Relaxed surfaces of SiCe6O12 (R-3)

Miller indices refer to the conventional cell with roughly a = 9.9 Å, c = 9.4 Å. A slab's termination, or an adsorbate's site, needn't be the most stable one. Unless it was free, the lattice is the bulk crystal's, which may come from another functional.

A (21-31) slab (24 Ce, 48 O and 4 Si atoms, net moment 16 μB), relaxed in r2SCAN:
76
Lattice="6.5558 0 0 2.9853 13.4123 0 0 0 27.3561" pbc="T T F"
O 6.512 7.79 8.112
O 3.195 9.612 8.124
O 6.32 11.766 8.226
O 3.092 5.913 8.332
O 0.587 0.381 8.848
Ce 7.523 9.715 8.802
Ce 4.583 0.104 8.947
O 2.763 1.724 8.934
Ce 4.332 7.777 8.938
Ce 4.204 11.511 9.018
Ce 3.993 3.869 9.054
Ce 7.652 6.14 9.25
O 5.852 2.371 9.424
Si 1.086 1.933 9.474
O 1.515 3.707 9.619
O 5.486 5.758 9.722
O 8.524 11.493 9.82
O 5.412 9.614 9.922
O 8.324 8.145 10.369
O 4.271 0.12 11.15
O 1.137 1.666 11.152
O 4.093 3.954 11.275
O 4.183 11.703 11.369
O 1.474 6.007 11.673
O 3.806 7.432 11.73
Ce 5.374 1.962 11.965
Ce 5.458 5.825 12.004
Ce 2.008 3.76 12.115
Si 2.02 7.748 12.129
Ce 5.025 9.583 12.136
Ce 8.558 11.692 12.173
Ce 2.19 -0.001 12.437
O 6.728 8.009 12.531
O 2.521 9.458 12.59
O 6.403 3.732 12.894
O 6.467 11.462 12.92
O 3.333 1.896 13.1
O 6.348 0.367 13.429
O 2.198 7.345 13.927
O 5.213 5.816 14.256
O 5.065 9.661 14.436
O 2.143 3.979 14.462
O 9.011 11.665 14.766
O 4.803 13.114 14.825
Ce 6.356 7.712 14.919
Ce 6.538 3.951 15.241
Ce 2.973 9.431 15.183
Ce 6.506 11.541 15.22
Si 9.511 13.375 15.227
Ce 3.088 1.886 15.352
Ce 3.172 5.749 15.391
O 4.741 0.279 15.627
O 0.516 1.704 15.683
O 7.348 9.421 15.987
O 4.453 3.757 16.081
O 7.409 6.045 16.204
O 4.275 7.591 16.206
O 3.207 12.979 16.987
O 6.119 11.509 17.434
O 3.007 9.631 17.536
O 3.06 1.954 17.634
O 7.031 4.004 17.737
O 2.694 5.341 17.933
Si 7.46 5.778 17.882
Ce 0.894 1.571 18.107
Ce 4.553 3.843 18.302
Ce 7.327 9.613 18.338
O 5.783 5.987 18.422
Ce 3.963 7.607 18.409
Ce 7.199 13.347 18.418
O 7.96 7.33 18.508
Ce 4.008 11.408 18.554
O 5.454 1.798 19.024
O 5.212 9.357 19.13
O 8.336 11.512 19.232
O 5.019 13.333 19.244

A (0001) slab (24 Ce, 48 O and 4 Si atoms, net moment 16 μB), relaxed in r2SCAN:
76
Lattice="9.9501 0 0 4.9751 8.6171 0 0 0 27.0459" pbc="T T F"
O 4.589 6.921 7.736
O 1.715 0.277 7.772
O 10.681 7.596 7.938
O 11.219 4.127 7.953
O 7.977 5.441 8.124
O 9.067 0.917 8.199
Si 5.227 8.332 8.358
Ce 12.196 6.117 8.615
Ce 8.511 7.515 8.614
Ce 9.233 3.519 8.729
Ce 2.586 2.419 8.834
Ce 5.813 5.17 8.83
Ce 6.655 0.901 8.883
O 7.002 3.111 9.211
O 4.269 0.935 9.299
O 3.702 4.465 9.281
O 5.926 7.566 9.753
O 10.681 2.145 9.87
O 12.764 7.923 9.883
O 11.357 5.87 10.888
O 8.818 6.96 10.908
O 9.284 4.258 10.971
O 5.761 4.88 11.133
O 6.28 1.241 11.211
O 3.009 2.555 11.244
Ce 4.198 0.654 11.826
Ce 7.239 3.312 11.81
Ce 3.413 4.65 11.78
Si 9.887 5.717 11.917
Ce 10.717 2.331 12.043
Ce 6.529 6.895 11.979
Ce 12.531 8.111 12.042
O 8.642 1.617 12.506
O 2.045 0.373 12.596
O 4.195 6.64 12.561
O 10.418 7.235 12.889
O 10.949 4.558 12.963
O 8.37 5.461 12.954
O 6.494 3.136 14.019
O 4.432 1.358 14.06
O 3.906 4.025 14.092
O 6.276 6.992 14.395
O 10.651 1.985 14.456
O 12.853 8.307 14.463
Ce 8.317 1.842 14.949
Ce 2.261 0.496 15.017
Ce 4.218 6.281 14.953
Si 4.951 2.817 15.077
Ce 11.475 3.991 15.203
Ce 7.618 5.315 15.181
Ce 10.689 7.949 15.17
O 9.221 3.912 15.751
O 12.014 6.088 15.785
O 8.595 7.441 15.854
O 5.926 1.571 16.03
O 3.357 2.521 16.095
O 5.559 4.182 16.081
O 8.456 1.719 17.12
O 4.497 6.42 17.11
O 1.388 0.311 17.247
O 11.27 4.186 17.693
O 7.93 5.462 17.723
O 10.751 7.642 17.772
Ce 12.496 6.242 18.113
Ce 9.137 3.471 18.153
Ce 8.375 7.636 18.164
Ce 6.536 1.156 18.261
Ce 2.719 2.529 18.39
Ce 5.773 5.025 18.373
Si 0.371 0.093 18.639
O 13.687 8.328 18.797
O 4.248 1.029 18.876
O 7.001 3.181 19.032
O 3.733 4.454 19.055
O 10.564 1.642 19.222
O 6.247 7.451 19.263

A (10-10) slab (24 Ce, 48 O and 4 Si atoms, net moment 16 μB), relaxed in r2SCAN:
76
Lattice="9.476 0 0 0 9.9501 0 0 0 27.6411" pbc="T T F"
O 8.126 8.622 8.021
Ce 6.107 8.619 8.262
O 3.783 8.562 8.392
O 0.945 0.76 8.476
O 5.422 0.847 8.457
Ce 3.143 0.739 8.933
Ce 0.193 2.808 9.059
O 2.506 2.892 9.207
O 7.404 3.988 9.218
O 5.72 6.371 9.575
O 0.889 7.058 9.836
Ce 9.322 9.143 9.813
Si 6.45 4.981 10.08
Ce 3.053 7.373 10.081
O 6.795 9.271 10.315
Ce 6.338 1.649 10.356
O 8.72 1.436 10.526
O 5.357 3.961 10.815
O 2.19 9.47 10.871
O 0.694 3.717 11.113
O 4.139 1.112 11.164
Ce 3.089 3.384 11.309
O 7.324 5.525 11.392
O 2.591 5.725 11.538
Ce 0.194 5.843 11.696
Ce 6.406 7.747 11.93
O 8.783 7.965 11.935
O 4.159 8.399 12.024
Si 3.13 0.021 12.368
O 6.936 2.111 12.579
O 2.107 1.528 12.676
Ce 9.377 2.303 12.744
Ce 6.291 4.203 13.248
O 3.853 4.176 13.383
O 2.172 8.86 13.544
O 5.62 6.316 13.647
Ce 3.244 6.485 13.582
O 4.12 0.521 13.796
O 8.515 4.454 13.845
O 7.014 8.609 13.995
O 0.987 6.066 14.097
Ce 9.391 8.44 14.059
O 8.781 0.799 14.258
Ce 6.344 0.772 14.393
Ce 3.258 2.672 14.897
O 1.052 3.448 14.965
O 5.699 2.864 15.062
Si 0.029 4.954 15.274
O 8.476 6.526 15.617
O 3.852 6.96 15.706
Ce 6.228 7.178 15.711
Ce 2.964 9.082 15.945
O 0.568 9.2 16.103
O 5.31 9.4 16.249
Ce 0.069 1.591 16.332
O 2.465 1.258 16.528
O 8.495 3.864 16.477
O 7.278 1.014 16.826
O 0.969 5.455 16.77
O 3.915 3.539 17.115
Ce 6.297 3.326 17.285
O 5.84 5.654 17.326
Ce 0.106 7.552 17.56
Si 6.184 9.944 17.561
Ce 3.313 5.782 17.828
O 2.27 7.867 17.805
O 6.915 8.554 18.067
O 5.23 0.987 18.423
O 0.652 2.083 18.434
Ce 2.966 2.167 18.582
Ce 0.016 4.236 18.708
O 7.212 4.128 19.184
O 2.213 4.215 19.165
O 8.852 6.363 19.249
Ce 6.528 6.306 19.379
O 4.509 6.303 19.62

A (11-20) slab (18 Ce, 36 O and 3 Si atoms, net moment 12 μB), relaxed in r2SCAN with the first 23 atoms held:
57
Lattice="6.5558 0 0 -1.9902 8.3036 0 0 0 30.2081" pbc="T T F"
O -0.466 2.726 12.147
O 1.125 0.147 12.463
Ce 2.052 2.406 12.468
O 3.76 4.006 12.765
Si -0.995 4.152 13.223
O 0.805 4.297 13.681
Ce 2.514 5.898 13.978
O 3.441 8.156 13.984
O 5.032 5.578 14.3
O 2.281 1.585 14.538
O 5.394 3.108 14.758
Ce -0.995 7.827 14.78
O 1.131 7.353 15.299
Ce 4.414 1.107 15.535
Ce 1.146 3.045 15.886
O 2.44 5.102 16.122
Ce 4.566 4.628 16.642
O 0.167 1.044 16.664
O 3.28 2.567 16.883
O -1.462 6.877 17.122
O 0.13 4.299 17.438
Ce 1.057 6.557 17.443
O 2.765 8.158 17.74
O 5.245 0.304 7.768
O 1.518 0.467 8.54
Si 6.477 0.291 8.793
Ce 3.585 1.686 8.78
O 4.443 3.829 9.002
O 1.129 5.672 9.531
O 5.992 1.564 9.753
O 4.397 7.337 9.907
Ce -0.095 3.802 9.981
O 2.043 3.225 10.33
Ce 3.238 5.222 10.342
Ce 0.17 7.209 10.804
O 3.423 0.917 10.914
O -0.803 5.205 11.711
Ce 5.488 0.49 11.787
O 2.249 6.694 11.875
Si -1.974 8.3 18.168
O 1.811 0.164 18.658
O 4.447 3.948 18.944
Ce 3.518 1.739 18.969
O 6.021 1.411 19.249
O 1.408 5.712 19.5
O 4.377 7.27 19.655
Ce 0.076 3.65 19.785
Ce 3.51 5.301 20.474
O 2.27 3.226 20.559
Ce 0.345 7.061 21.028
O 3.509 0.907 21.186
O -0.87 5.189 21.191
Ce 5.699 0.355 21.418
O -0.04 2.427 21.891
O 2.492 6.69 21.889
Ce 1.998 2.105 22.45
O 1.17 0.066 22.479

A (10-11) slab (12 Ce, 24 O and 2 Si atoms, net moment 8 μB), relaxed in r2SCAN with the first 15 atoms held:
38
Lattice="6.5558 0 0 -0.9951 6.4799 0 0 0 28.107" pbc="T T F"
O 3.121 1.617 11.76
Ce 0.995 2.319 11.791
Ce 2.052 5.941 12.522
O -0.466 6.393 12.562
O 2.281 3.825 13.219
Ce 4.414 2.754 13.49
O 4.756 0.258 13.942
O 0.167 1.847 14.165
Si 0 0 14.347
O 5.394 4.633 14.529
O 0.805 6.221 14.752
Ce 1.146 3.726 15.204
O 3.28 2.654 15.475
O 6.027 0.087 16.132
Ce 3.509 0.539 16.171
O 1.191 2.418 7.847
O -0.216 5.91 8.124
Si 1.302 0.942 8.495
Ce 1.971 4.552 8.535
O 2.904 0.595 8.69
O 3.992 3.744 9.105
Ce 4.471 1.723 9.841
O 0.396 1.122 9.914
Ce 5.461 5.206 10.405
O 1.114 4.397 10.566
O 3.526 6.055 10.742
O 5.425 3.124 11.515
Ce 4.582 4.171 16.926
O 2.443 4.847 17.003
O 0.121 3.251 17.126
O 2.114 0.493 18.056
Ce -0.025 1.137 18.124
O 4.401 2.002 18.146
O 5.413 5.355 18.717
Ce 1.004 4.696 18.918
O 1.129 2.513 19.719
Ce 3.042 1.466 19.89
O 1.913 5.957 20.471

A (3-1-21) slab (24 Ce, 48 O and 4 Si atoms, net moment 16 μB), relaxed in r2SCAN with the first 36 atoms held:
76
Lattice="6.5558 0 0 -2.9853 13.4123 0 0 0 30.0218" pbc="T T F"
Ce 0.062 12.071 12.122
O 0.167 1.539 12.433
Ce 1.146 3.685 12.454
O 3.441 9.138 12.582
O 4.756 0.035 12.991
O 3.28 2.872 13.201
Ce -0.995 8.537 13.2
O 2.44 5.508 13.436
Si 0 0 13.471
O 1.131 7.904 13.506
Ce 4.566 4.875 13.742
O 0.291 10.541 13.74
O -1.185 13.378 13.95
O 0.13 4.274 14.359
Ce 2.424 9.727 14.488
O 3.404 11.874 14.509
Ce 3.509 1.341 14.82
O 6.027 0.925 14.999
O -1.462 6.786 15.022
Ce 1.057 6.37 15.202
O -1.824 9.25 15.513
Ce -0.844 11.397 15.534
O 4.436 3.437 15.662
O 2.765 7.746 16.072
Ce 0 2.836 16.28
O 1.29 10.583 16.282
O 0.45 13.219 16.516
O 2.126 2.203 16.586
Si 4.566 7.711 16.551
O 1.286 4.84 16.82
Ce 2.575 12.587 16.822
O -0.19 7.677 17.03
O -1.861 11.986 17.439
Ce 3.419 4.026 17.568
O 4.399 6.173 17.589
Ce 1.519 9.053 17.9
O 0.514 10.73 7.986
Ce 1.445 12.565 8.741
O 3.605 12.179 9.142
Ce 0.301 9.12 9.329
O 5.347 1.253 9.456
O -0.881 6.848 9.564
O 2.316 8.571 10.028
O 2.964 0.098 10.326
Ce 0.779 0.758 10.285
O 1.427 11.191 10.529
O 2.05 2.7 10.62
Ce 3.543 10.537 10.683
Si -0.807 5.872 10.821
Ce 4.153 2.118 11.124
O 5.227 4.313 11.132
O -0.872 9.824 11.142
O 0.753 5.75 11.301
Ce 2.485 7.149 11.736
O 4.858 6.621 12.048
O -2.456 12.456 11.988
O 6.264 1.09 17.973
O 4.036 8.668 18.033
Ce 2.08 0.562 18.286
O 3.812 1.961 18.72
O -0.662 3.398 18.89
Ce 0.413 5.593 18.898
O 2.453 11.3 18.88
Si 5.373 1.839 19.201
Ce -1.963 10.586 19.338
O 2.516 5.011 19.401
O 0.153 9.932 19.492
Ce 3.787 6.953 19.736
O 1.601 7.613 19.696
O -0.736 12.553 19.994
O 5.447 0.863 20.458
O -0.781 6.458 20.566
Ce 1.279 12.004 20.693
O 4.531 8.944 20.88
Ce 0.135 8.559 21.28
O 1.066 10.393 22.036
